Relaxed structures from a DFT study of gaseous VO(OiPr)2; name: diisopropoxooxovanadium

They can include metastable forms and fragments. An ion may have rearranged or come apart. Learned potentials proposed many of the starting structures.

The neutral form of VO(OiPr)2 (6 C, 14 H, 3 O and 1 V atoms, doublet), relaxed in ωB97X-D3(BJ):
24
pbc="F F F"
V 0.118 0.074 -0.027
O -1.355 0.17 -0.578
C -1.138 1.128 3.109
C -0.089 1.897 2.315
C -0.68 3.078 1.554
O 0.561 1.012 1.406
H -1.607 1.777 3.865
H -0.68 0.27 3.623
H -1.926 0.756 2.433
H 0.694 2.262 3.004
H -1.459 2.729 0.857
H -1.134 3.801 2.25
H 0.102 3.597 0.978
C 0.279 -3.064 -1.629
C 1.254 -1.928 -1.914
C 0.921 -1.18 -3.2
O 1.264 -1.019 -0.817
H 0.304 -3.811 -2.438
H 0.537 -3.567 -0.684
H -0.748 -2.671 -1.55
H 2.278 -2.338 -1.986
H -0.097 -0.762 -3.142
H 0.971 -1.856 -4.068
H 1.632 -0.356 -3.361

The cation of VO(OiPr)2 (6 C, 14 H, 3 O and 1 V atoms, charge +1, singlet), relaxed in ωB97X-D3(BJ):
24
pbc="F F F"
V 0.685 0.884 -0.568
O -0.757 0.946 -1.104
C -1.01 0.555 2.506
C -0.106 1.722 2.153
C -0.836 2.981 1.724
O 0.788 1.285 1.069
H -1.622 0.824 3.38
H -0.422 -0.338 2.762
H -1.692 0.321 1.672
H 0.593 1.934 2.976
H -1.525 2.776 0.889
H -1.433 3.359 2.567
H -0.128 3.774 1.435
C 0.126 -2.572 -0.976
C 1.187 -1.788 -1.728
C 0.812 -1.419 -3.15
O 1.465 -0.561 -0.965
H -0.028 -3.54 -1.475
H 0.439 -2.767 0.06
H -0.834 -2.032 -0.977
H 2.152 -2.317 -1.7
H -0.146 -0.875 -3.181
H 0.694 -2.338 -3.744
H 1.598 -0.814 -3.627

The anion of VO(OiPr)2 (6 C, 14 H, 3 O and 1 V atoms, charge -1, triplet), relaxed in ωB97X-D3(BJ):
24
pbc="F F F"
V 0.094 0.175 -0.125
O -1.426 0.285 -0.698
C -1.118 1.036 3
C -0.048 1.895 2.312
C -0.689 3.112 1.631
O 0.694 1.146 1.405
H -1.677 1.61 3.762
H -0.645 0.169 3.49
H -1.829 0.659 2.245
H 0.638 2.275 3.104
H -1.383 2.768 0.845
H -1.245 3.741 2.35
H 0.09 3.728 1.153
C 0.262 -3 -1.518
C 1.283 -1.918 -1.897
C 0.9 -1.256 -3.227
O 1.414 -0.972 -0.886
H 0.188 -3.784 -2.293
H 0.552 -3.472 -0.565
H -0.73 -2.537 -1.383
H 2.267 -2.422 -2.043
H -0.079 -0.757 -3.12
H 0.838 -1.992 -4.05
H 1.647 -0.491 -3.494
